Relaxed structures: Fd-3m Bi2Ir2O7(110) on F-43m CdSe(110)

1 cell of Bi2Ir2O7(110) on 3 of CdSe(110), with [1-10] along [1-1-2]; the film is strained by +2.7% and +2.7% in the plane and −2.1% along its normal. The learned potential PET-MAD placed the film on the substrate, for up to three pairs of terminations. DFT then relaxed up to 6 Å on each side of the interface, with the rest of the substrate held and the rest of the film rigid, and the same atoms of each slab alone.

The interface (16 Bi, 33 Cd, 16 Ir, 56 O and 33 Se atoms), relaxed in r2SCAN+rVV10:
154
Lattice="4.3211 6.1109 0 -8.6421 6.1109 0 0 0 50.4" pbc="T T F"
Se -2.155 1.693 6.857
Se -6.476 7.804 6.857
Se -2.155 7.804 6.857
Cd 0.005 0.479 7.589
Cd -4.316 6.59 7.589
Cd 0.005 6.59 7.589
Cd -2.156 3.071 9.082
Cd 2.165 3.071 9.082
Cd -2.156 9.182 9.082
Se -4.318 4.598 9.252
Se 0.003 4.598 9.252
Se -4.318 10.708 9.252
Se -2.156 1.574 11.319
Se -6.477 7.685 11.319
Se -2.156 7.685 11.319
Cd 0.005 0.041 11.408
Cd -4.316 6.152 11.408
Cd 0.005 6.152 11.408
Cd -2.16 3.055 13.514
Cd 2.16 3.055 13.514
Se -4.321 4.583 13.514
Se 0 4.583 13.514
Cd -2.16 9.166 13.514
Se -4.321 10.694 13.514
Cd 0 0 15.674
Se -2.161 1.528 15.674
Cd -4.321 6.111 15.674
Cd 0 6.111 15.674
Se -6.482 7.639 15.674
Se -2.161 7.639 15.674
Cd -2.16 3.055 17.835
Cd 2.16 3.055 17.835
Se -4.321 4.583 17.835
Se 0 4.583 17.835
Cd -2.16 9.166 17.835
Se -4.321 10.694 17.835
Cd 0 0 19.995
Se -2.16 1.528 19.995
Cd -4.321 6.111 19.995
Cd 0 6.111 19.995
Se -6.482 7.639 19.995
Se -2.161 7.639 19.995
Cd -2.16 3.055 22.156
Cd 2.16 3.055 22.156
Se -4.321 4.583 22.156
Se 0 4.583 22.156
Cd -2.16 9.166 22.156
Se -4.321 10.694 22.156
Se 2.22 7.456 24.095
Cd -4.325 6.288 24.18
Cd -0.024 6.109 24.33
Se -6.554 7.658 24.371
Se -2.118 7.747 24.412
Cd -4.265 12.05 24.428
Cd -2.127 3.089 25.993
Se -4.212 4.717 26.298
Se 0.054 4.507 26.433
Cd -2.044 9.365 26.575
Cd -6.525 8.977 26.714
Se -4.408 10.6 26.66
Se -2.484 1.903 28.21
Cd -3.995 6.394 28.274
Cd -0.454 0.422 28.377
Cd 0.069 6.101 28.505
Se -6.49 7.076 28.638
Se -2.01 7.894 28.802
O -0.524 0.824 30.608
O -0.502 5.482 30.55
O 1.366 3.203 30.695
O 0.917 7.993 30.844
Bi -3.481 4.155 30.894
Bi -5.032 9.935 30.879
Ir -7.242 7.323 31.06
Ir -0.948 7.375 31.15
O -5.339 7.816 31.447
O -7.206 5.385 31.453
O -2.74 6.661 31.539
O -1.083 9.338 31.504
Bi 0.244 4.346 32.235
Bi 2.512 7.329 32.319
O -2.01 3.642 32.377
O 2.557 4.978 32.392
O -3.73 9.326 32.731
O 0.603 1.7 32.767
O -4.521 5.282 32.755
O -0.173 6.773 32.805
Ir -4.059 7.279 32.806
Ir -2 10.435 32.806
O -5.402 7.828 34.222
O -1.108 9.321 34.238
O -7.213 5.346 34.257
O -2.803 6.774 34.273
Bi -2.924 4.255 34.478
Bi -5.281 10.4 34.481
Ir -7.362 7.341 34.559
Ir -0.859 7.309 34.567
O -0.646 0.727 34.88
O 1.16 3.214 34.901
O -0.714 5.327 34.905
O 1.054 7.859 34.901
O -1.541 3.227 36.294
Ir 0.216 4.271 36.297
O -4.15 5.077 36.298
O 1.971 5.329 36.292
O -6.64 6.832 36.299
Bi -4.109 7.336 36.324
Ir 2.374 7.335 36.296
O -1.568 7.83 36.299
O -4.066 9.599 36.299
Bi -1.946 10.381 36.305
O -0.653 0.725 37.766
O 1.109 3.222 37.772
O -0.689 5.324 37.762
O 1.083 7.842 37.763
Bi -3.012 4.258 38.065
Ir -7.348 7.332 38.082
Ir -0.86 7.327 38.078
Bi -5.197 10.427 38.066
O -7.181 5.332 38.406
O -2.811 6.841 38.395
O -5.405 7.835 38.399
O -1.036 9.325 38.399
Bi 0.217 4.046 39.739
Bi 2.155 7.261 39.744
O -1.989 3.385 39.848
Ir -4.097 7.346 39.842
Ir -1.935 10.396 39.842
O 2.267 4.959 39.85
O -4.52 5.353 39.865
O -3.67 9.332 39.858
O 0.724 1.761 39.987
O -0.163 6.967 39.99
O -7.071 5.271 41.355
O -2.899 6.902 41.358
O -5.275 7.801 41.376
O -1.107 9.441 41.373
Bi -3.11 4.403 41.78
Ir -7.138 7.226 41.823
Ir -1.034 7.495 41.827
Bi -5.054 10.351 41.783
O -0.237 0.469 42.411
O -1.064 5.643 42.426
O 1.571 2.962 42.477
O 0.68 8.168 42.495
Ir 0.243 4.299 42.646
Ir 2.385 7.367 42.646
O -1.203 3.031 42.71
O 1.68 5.574 42.706
Bi -4.105 7.355 43.426
Bi -1.933 10.402 43.424
O -4.037 5.112 43.535
O -6.367 6.631 43.467
O -1.865 8.032 43.465
O -4.074 9.725 43.542

The strained slab of Fd-3m Bi2Ir2O7(110) alone (16 Bi, 16 Ir and 56 O atoms), relaxed in r2SCAN+rVV10:
88
Lattice="4.3211 6.1109 0 -8.6421 6.1109 0 0 0 25.92" pbc="T T F"
O -0.55 0.927 6.548
O -0.532 5.498 6.543
O 1.299 3.153 6.596
O 0.951 7.984 6.599
Bi -3.509 4.091 6.73
Bi -5.208 9.872 6.728
Ir -7.349 7.259 7.033
Ir -0.934 7.31 7.032
O -6.983 5.429 7.179
O -2.78 7.031 7.191
O -5.399 7.745 7.206
O -1.131 9.308 7.204
O -2.055 3.626 8.241
Bi 0.223 4.338 8.187
O 2.51 4.98 8.237
Bi 2.424 7.364 8.194
O -4.491 5.264 8.565
Ir -4.069 7.303 8.614
O -3.772 9.339 8.563
Ir -1.992 10.415 8.612
O 0.545 1.8 8.672
O -0.073 6.819 8.67
O -7.236 5.355 10.058
O -2.768 6.779 10.058
O -5.381 7.755 10.056
O -1.133 9.329 10.061
Bi -2.91 4.297 10.338
Bi -5.225 10.496 10.338
Ir -0.843 7.335 10.407
Ir -7.355 7.356 10.408
O -0.639 0.701 10.745
O -0.711 5.336 10.741
O 1.19 3.221 10.776
O 1.054 7.901 10.773
O -1.538 3.239 12.137
Ir 0.22 4.282 12.14
O -4.147 5.088 12.142
O 1.974 5.34 12.135
O -6.637 6.843 12.142
Ir 2.377 7.346 12.139
O -1.564 7.842 12.142
O -4.063 9.611 12.142
Bi -1.942 10.392 12.148
Bi -4.106 7.348 12.167
O -0.649 0.737 13.609
O 1.113 3.234 13.615
O -0.686 5.335 13.605
O 1.086 7.853 13.606
Bi -3.008 4.269 13.908
Ir -7.345 7.343 13.925
Ir -0.856 7.339 13.921
Bi -5.194 10.438 13.909
O -7.178 5.343 14.249
O -2.807 6.852 14.238
O -5.402 7.846 14.242
O -1.032 9.336 14.242
Bi 0.22 4.057 15.582
Bi 2.158 7.272 15.587
O -1.985 3.396 15.691
O 2.271 4.97 15.693
O -4.516 5.364 15.708
Ir -4.094 7.357 15.685
O -3.666 9.344 15.701
Ir -1.932 10.408 15.685
O 0.727 1.772 15.83
O -0.159 6.978 15.833
O -7.068 5.282 17.198
O -2.895 6.913 17.201
O -5.272 7.812 17.219
O -1.103 9.453 17.216
Bi -3.106 4.414 17.623
Bi -5.051 10.362 17.626
Ir -7.134 7.237 17.666
Ir -1.03 7.507 17.67
O -0.234 0.48 18.254
O 1.574 2.973 18.32
O -1.06 5.654 18.269
O 0.683 8.179 18.338
Ir 0.247 4.31 18.489
O 1.684 5.585 18.549
Ir 2.388 7.378 18.489
O -1.2 3.042 18.553
O -6.363 6.642 19.31
Bi -4.101 7.367 19.27
O -1.861 8.043 19.308
Bi -1.93 10.413 19.267
O -4.033 5.123 19.378
O -4.07 9.736 19.385

The interface (16 Bi, 33 Cd, 16 Ir, 56 O and 33 Se atoms), relaxed in r2SCAN+rVV10:
154
Lattice="4.3211 6.1109 0 -8.6421 6.1109 0 0 0 50.4" pbc="T T F"
Se -2.155 1.693 7.047
Se -6.476 7.804 7.047
Se -2.155 7.804 7.047
Cd 0.005 0.479 7.779
Cd -4.316 6.59 7.779
Cd 0.005 6.59 7.779
Cd -2.156 3.071 9.271
Cd 2.165 3.071 9.271
Cd -2.156 9.182 9.271
Se -4.318 4.598 9.441
Se 0.003 4.598 9.441
Se -4.318 10.708 9.441
Se -2.156 1.574 11.508
Se -6.477 7.685 11.508
Se -2.156 7.685 11.508
Cd 0.005 0.041 11.597
Cd -4.316 6.152 11.597
Cd 0.005 6.152 11.597
Cd -2.16 3.055 13.703
Cd 2.16 3.055 13.703
Se -4.321 4.583 13.703
Se 0 4.583 13.703
Cd -2.16 9.166 13.703
Se -4.321 10.694 13.703
Cd 0 0 15.864
Se -2.161 1.528 15.864
Cd -4.321 6.111 15.864
Cd 0 6.111 15.864
Se -6.482 7.639 15.864
Se -2.161 7.639 15.864
Cd -2.16 3.055 18.024
Cd 2.16 3.055 18.024
Se -4.321 4.583 18.024
Se 0 4.583 18.024
Cd -2.16 9.166 18.024
Se -4.321 10.694 18.024
Cd 0 0 20.185
Se -2.16 1.528 20.185
Cd -4.321 6.111 20.185
Cd 0 6.111 20.185
Se -6.482 7.639 20.185
Se -2.161 7.639 20.185
Cd -2.16 3.055 22.345
Cd 2.16 3.055 22.345
Se -4.321 4.583 22.345
Se 0 4.583 22.345
Cd -2.16 9.166 22.345
Se -4.321 10.694 22.345
Se -2.093 1.5 24.414
Se -2.218 7.481 24.42
Cd -8.547 6.134 24.512
Cd -4.468 6.099 24.501
Cd 0.067 6.105 24.513
Se -6.47 7.793 24.622
Se -4.531 4.126 26.299
Cd -2.036 3.321 26.372
Cd -2.575 8.879 26.607
Se 0.097 4.714 26.78
Cd -6.3 9.368 26.812
Se -4.161 10.905 26.809
Se 2.357 7.479 28.067
Cd -4.621 5.375 28.483
Cd -0.121 6.861 28.48
Se -2.634 7.229 28.653
Se -5.958 7.7 28.862
Cd -8.152 6.125 29.175
O 2.96 5.504 30.329
O -1.732 3.941 30.468
Bi 0.328 4.224 30.623
Ir -4.148 7.552 30.637
O 0.263 1.904 30.668
O -4.564 5.501 30.735
O 0.119 6.638 30.712
Bi -1.974 1.46 30.805
O -3.651 9.476 30.921
Ir -1.942 10.44 31.089
O -0.633 9.169 31.42
O -7.48 5.668 31.749
O -2.726 6.964 31.995
Bi -2.924 4.651 32.147
O -5.502 7.973 32.092
Bi -5.16 10.601 32.18
Ir -0.764 7.401 32.323
Ir -7.473 7.536 32.386
O 0.954 3.408 32.701
O -0.706 0.86 32.821
O -0.748 5.453 32.785
O 1.05 7.954 32.839
O -4.172 5.2 34.134
O -6.664 6.996 34.149
O -1.534 8.074 34.095
O -4.112 9.772 34.148
O -1.536 3.346 34.247
Ir 0.154 4.435 34.211
O 1.861 5.512 34.243
Bi -4.305 7.476 34.166
Ir 2.329 7.474 34.224
Bi -1.946 10.411 34.29
O -0.691 0.866 35.627
O 1.081 3.385 35.626
O -0.718 5.486 35.637
O 1.044 7.983 35.63
Bi -3.053 4.393 35.93
Ir -7.391 7.492 35.942
Ir -0.902 7.487 35.946
Bi -5.239 10.561 35.929
O -7.215 5.494 36.263
O -2.846 6.984 36.263
O -5.44 7.978 36.26
O -1.07 9.487 36.27
O 0.55 1.876 37.729
O -1.94 3.632 37.729
Bi 0.177 4.438 37.736
O 2.297 5.22 37.73
O -4.549 5.481 37.725
O -0.201 6.989 37.729
Ir -4.143 7.484 37.726
O -3.74 9.49 37.722
Ir -1.986 10.548 37.727
Bi 2.34 7.483 37.754
O -7.251 5.481 39.122
O -2.815 6.93 39.107
O -5.472 8.041 39.108
O -1.035 9.497 39.119
Bi -3.132 4.545 39.496
Ir -7.389 7.473 39.478
Ir -0.905 7.504 39.478
Bi -5.163 10.41 39.496
O -0.683 0.87 39.79
O 1.067 3.361 39.844
O -0.711 5.507 39.846
O 1.037 8 39.79
O -6.688 6.925 41.234
Ir 2.337 7.491 41.221
O -1.603 8.049 41.235
O -1.619 3.41 41.343
Ir 0.177 4.434 41.321
O 1.971 5.464 41.338
O -4.027 5.121 41.608
O -4.253 9.856 41.616
Bi -1.982 10.547 41.639
Bi -4.139 7.489 41.764
O -0.678 0.902 42.617
O 1.035 7.961 42.626
O 1.027 3.314 42.684
O -0.651 5.553 42.699
Ir -0.884 7.448 42.878
Ir -7.403 7.526 42.877
Bi -3.017 4.023 43.126
Bi 3.362 4.844 43.123
O -7.396 5.549 43.281
O -2.729 7.081 43.335
O -5.56 7.894 43.334
O -0.891 9.43 43.275

The strained slab of Fd-3m Bi2Ir2O7(110) alone (16 Bi, 16 Ir and 56 O atoms), relaxed in r2SCAN+rVV10:
88
Lattice="4.3211 6.1109 0 -8.6421 6.1109 0 0 0 26.88" pbc="T T F"
Bi 0.288 4.355 6.961
O -1.798 3.97 7.124
O 2.608 5.382 7.059
O 0.202 2.042 7.19
Bi 2.31 7.516 7.208
O 0.113 6.577 7.316
O -4.743 5.679 7.92
O -3.521 9.403 7.93
Ir -6.259 4.452 7.993
Ir -4.164 7.548 7.981
O -0.71 9.178 8.119
O -5.852 8.3 8.187
O -7.489 5.821 8.317
O -2.467 6.835 8.266
Bi -5.269 10.72 8.844
Ir 1.069 1.577 8.861
Bi -2.83 4.512 8.865
Ir -0.715 7.389 8.88
O 0.943 3.569 9.191
O -0.781 0.951 9.312
O 1.153 7.973 9.293
O -0.814 5.532 9.501
O -6.658 7.18 10.679
O -1.506 8.117 10.673
Ir -1.98 1.417 10.803
O -1.541 3.401 10.811
Ir 0.174 4.492 10.806
O -4.196 5.169 10.806
O 1.899 5.558 10.819
O -4.152 9.723 10.822
Bi -4.32 7.469 10.921
Bi -1.959 10.39 10.906
O -0.682 0.908 12.241
O 1.09 3.426 12.24
O 1.054 8.024 12.244
O -0.708 5.527 12.251
Bi -3.044 4.434 12.544
Bi -5.23 10.602 12.543
Ir -7.382 7.533 12.557
Ir -0.893 7.528 12.56
O -7.206 5.536 12.877
O -2.836 7.026 12.877
O -5.431 8.019 12.874
O -1.06 9.528 12.884
O 0.559 1.917 14.344
O -1.931 3.673 14.343
Ir -6.297 4.478 14.341
Bi 0.186 4.479 14.35
O 2.306 5.261 14.344
O -4.54 5.522 14.339
O -0.192 7.03 14.344
Ir -4.133 7.526 14.34
O -3.731 9.531 14.337
Bi -1.972 1.413 14.368
O -7.242 5.522 15.736
O -2.806 6.971 15.722
O -5.463 8.082 15.723
O -1.025 9.538 15.733
Bi -3.123 4.586 16.11
Ir -7.38 7.514 16.092
Ir -0.896 7.545 16.092
Bi -5.154 10.452 16.11
O -0.674 0.911 16.404
O 1.047 8.041 16.404
O 1.076 3.402 16.458
O -0.701 5.548 16.46
Ir -1.974 1.421 17.836
O -6.679 6.966 17.848
O -1.593 8.09 17.849
Ir 0.186 4.476 17.935
O -1.609 3.451 17.957
O 1.98 5.505 17.953
O -4.017 5.162 18.222
O -4.244 9.898 18.23
Bi -6.294 4.477 18.253
Bi -4.13 7.53 18.378
O -0.668 0.944 19.231
O 1.045 8.002 19.24
O 1.036 3.356 19.298
O -0.641 5.595 19.313
Ir -0.874 7.489 19.492
Ir -7.394 7.567 19.491
Bi -3.007 4.064 19.74
Bi 3.371 4.885 19.737
O -7.387 5.59 19.895
O -2.72 7.122 19.949
O -5.55 7.935 19.948
O -0.882 9.471 19.889

The interface (16 Bi, 33 Cd, 16 Ir, 56 O and 33 Se atoms), relaxed in r2SCAN+rVV10:
154
Lattice="4.3211 6.1109 0 -8.6421 6.1109 0 0 0 51.2" pbc="T T F"
Se -2.155 1.693 6.79
Se -6.476 7.804 6.79
Se -2.155 7.804 6.79
Cd 0.005 0.479 7.522
Cd -4.316 6.59 7.522
Cd 0.005 6.59 7.522
Cd -2.156 3.071 9.015
Cd 2.165 3.071 9.015
Cd -2.156 9.182 9.015
Se -4.318 4.598 9.184
Se 0.003 4.598 9.184
Se -4.318 10.708 9.184
Cd 0.005 0.041 11.341
Se -2.156 1.574 11.252
Cd -4.316 6.152 11.341
Cd 0.005 6.152 11.341
Se -6.477 7.685 11.252
Se -2.156 7.685 11.252
Cd -2.16 3.055 13.447
Cd 2.16 3.055 13.447
Se -4.321 4.583 13.447
Se 0 4.583 13.447
Cd -2.16 9.166 13.447
Se -4.321 10.694 13.447
Cd 0 0 15.607
Se -2.161 1.528 15.607
Cd -4.321 6.111 15.607
Cd 0 6.111 15.607
Se -6.482 7.639 15.607
Se -2.161 7.639 15.607
Cd -2.16 3.055 17.768
Cd 2.16 3.055 17.768
Se -4.321 4.583 17.768
Se 0 4.583 17.768
Cd -2.16 9.166 17.768
Se -4.321 10.694 17.768
Cd 0 0 19.928
Se -2.16 1.528 19.928
Cd -4.321 6.111 19.928
Cd 0 6.111 19.928
Se -6.482 7.639 19.928
Se -2.161 7.639 19.928
Cd -2.16 3.055 22.089
Cd 2.16 3.055 22.089
Se -4.321 4.583 22.089
Se 0 4.583 22.089
Cd -2.16 9.166 22.089
Se -4.321 10.694 22.089
Cd -8.535 6.066 24.244
Se -6.452 7.64 24.157
Se 2.208 7.557 24.238
Cd -4.304 6.112 24.257
Cd -0.066 6.153 24.254
Se -2.194 7.693 24.277
Cd -2.049 3.226 26.114
Cd 2.143 3.261 26.188
Se -4.296 4.446 26.317
Se -4.363 10.773 26.443
Se 0.002 4.739 26.537
Cd -2.229 9.157 26.525
Se -6.639 7.292 27.67
Cd -0.475 0.678 28.174
Cd -4.117 6 28.424
Se -2.094 7.664 28.636
Cd 0.018 6.264 28.768
O -5.771 5.101 29.631
Se 1.932 7.64 29.701
O -4.654 7.64 30.015
Bi -4.82 9.865 29.956
Ir -6.487 6.951 30.113
O -8.371 6.278 30.306
O 1.772 2.78 30.426
Bi -5.418 4.112 31.497
O -3.287 4.899 31.541
O -3.362 9.627 31.471
O 2.782 4.82 31.729
Ir 3.246 6.866 31.683
O -0.842 7.199 31.731
O -0.662 2.722 31.845
Ir 1.013 3.731 31.911
O -5.963 6.292 31.875
Bi -3.072 7 31.881
O 1.854 7.356 33.124
O 0.045 4.884 33.241
O 0.136 0.251 33.259
O 1.949 2.822 33.329
Bi -2.269 3.702 33.272
Ir -0.109 6.872 33.511
Bi -4.256 10.119 33.474
Ir -6.561 6.911 33.608
O -6.372 4.898 33.883
O -2.037 6.397 33.89
O -4.614 7.375 33.887
O -0.222 8.854 33.884
O -1.207 3.11 35.214
O 3.097 4.657 35.283
O -3.752 4.906 35.342
O 0.646 6.442 35.302
Ir -3.333 6.889 35.325
Bi 3.058 6.919 35.324
O -2.872 8.872 35.343
Ir -1.144 9.94 35.317
Bi 0.964 3.854 35.362
O -7.292 7.458 35.351
O -6.389 4.906 36.785
O -2.042 6.397 36.776
O -4.627 7.403 36.778
O -0.27 8.915 36.774
Bi -2.268 3.87 37.077
Ir -6.574 6.907 37.094
Ir -0.1 6.912 37.091
Bi -4.404 9.923 37.079
O 0.125 0.293 37.412
O 1.901 2.796 37.418
O 0.076 4.914 37.412
O 1.852 7.398 37.408
Bi -5.52 3.911 38.822
Bi -3.359 6.934 38.826
O -0.738 2.774 38.893
Ir 0.999 3.854 38.867
O -3.353 4.649 38.922
O 2.732 4.903 38.853
O -5.886 6.403 38.907
Ir 3.162 6.877 38.876
O -0.824 7.417 38.856
O -3.301 9.2 38.925
O 0.152 0.256 40.313
O 1.872 2.809 40.344
O 0.092 4.867 40.341
O 1.887 7.384 40.358
Bi -2.156 3.758 40.637
Ir -0.098 6.9 40.635
Ir -6.612 6.939 40.72
O -2.023 6.352 40.914
O -0.21 8.894 40.925
Bi -4.323 10.02 40.878
O -4.657 7.454 41.029
O -6.403 4.918 41.077
Ir -3.226 6.911 42.316
O -2.822 8.851 42.325
Bi 1.061 3.711 42.415
O 0.652 6.359 42.355
O -7.373 7.517 42.45
Ir -1.088 9.807 42.389
O -3.646 4.872 42.508
O 3.082 4.627 42.597
Bi 3.06 6.857 42.565
O -1.309 3.169 42.68
O -1.982 6.442 43.77
O -0.284 8.765 43.799
Ir -0.02 6.88 44.045
Bi -2.194 4.265 44.255
O -0.073 4.944 44.41
O 1.835 7.236 44.404

The strained slab of Fd-3m Bi2Ir2O7(110) alone (16 Bi, 16 Ir and 56 O atoms), relaxed in r2SCAN+rVV10:
88
Lattice="4.3211 6.1109 0 -8.6421 6.1109 0 0 0 28" pbc="T T F"
O -6.576 4.955 6.636
O -4.639 7.172 6.689
Bi -4.32 10.428 6.838
Ir -6.494 6.891 7.078
O 1.786 2.629 7.296
O 0.171 0.356 7.35
O -3.52 9.271 8.411
Bi -3.467 6.841 8.539
O -3.436 4.614 8.557
Ir 1.074 3.687 8.718
O 2.849 4.849 8.669
O -0.781 7.507 8.671
Bi -1.089 9.769 8.707
Ir -1.071 0.795 8.812
O -0.654 2.739 8.773
O -5.787 6.337 8.759
O 0.155 4.911 10.083
O 1.832 7.472 10.115
O 0.137 0.215 10.202
Bi -2.142 3.896 10.232
O -6.668 8.897 10.193
Ir -0.093 6.94 10.414
Bi -4.382 9.914 10.401
Ir -6.563 6.883 10.475
O -6.364 4.863 10.748
O -4.579 7.36 10.726
O -1.97 6.361 10.809
O -0.286 8.93 10.757
O -1.133 3.11 12.194
O 3.128 4.67 12.187
O -3.744 4.908 12.234
O 0.599 6.39 12.206
Ir -3.301 6.887 12.214
O -7.311 7.383 12.238
Ir -1.158 9.964 12.229
Bi -1.147 0.836 12.313
Bi 0.954 3.985 12.256
O -2.873 8.877 12.252
O -6.389 4.914 13.693
O -2.042 6.405 13.684
O -4.627 7.41 13.687
O -0.27 8.923 13.683
Bi -2.269 3.878 13.986
Ir -6.574 6.915 14.002
Ir -0.1 6.919 13.999
Bi -4.404 9.931 13.987
O 0.125 0.301 14.32
O 1.901 2.804 14.327
O 0.076 4.922 14.32
O 1.851 7.406 14.316
Bi -5.52 3.918 15.731
Bi -3.359 6.942 15.734
O -0.738 2.782 15.801
Ir 0.999 3.861 15.775
O -3.353 4.657 15.831
O 2.732 4.911 15.762
O -5.886 6.411 15.815
Ir 3.162 6.885 15.785
O -0.824 7.425 15.764
O -3.302 9.207 15.833
O 0.152 0.264 17.222
O 0.092 4.875 17.25
O 1.872 2.817 17.252
O 1.887 7.392 17.266
Bi -2.156 3.765 17.545
Ir -0.098 6.907 17.544
Ir -6.612 6.947 17.628
O -2.023 6.359 17.822
O -0.21 8.902 17.833
Bi -4.323 10.028 17.786
O -4.657 7.462 17.937
O -6.403 4.925 17.985
Ir -3.226 6.919 19.224
O -2.822 8.859 19.234
Bi 1.06 3.719 19.323
O 0.652 6.367 19.264
Ir -1.089 9.814 19.298
O -3.647 4.88 19.416
O -7.374 7.524 19.358
O 3.082 4.635 19.505
Bi 3.059 6.865 19.473
O -1.309 3.176 19.588
O -1.982 6.449 20.678
O -0.284 8.773 20.707
Ir -0.02 6.887 20.953
Bi -2.194 4.273 21.163
O -0.073 4.952 21.319
O 1.835 7.244 21.312
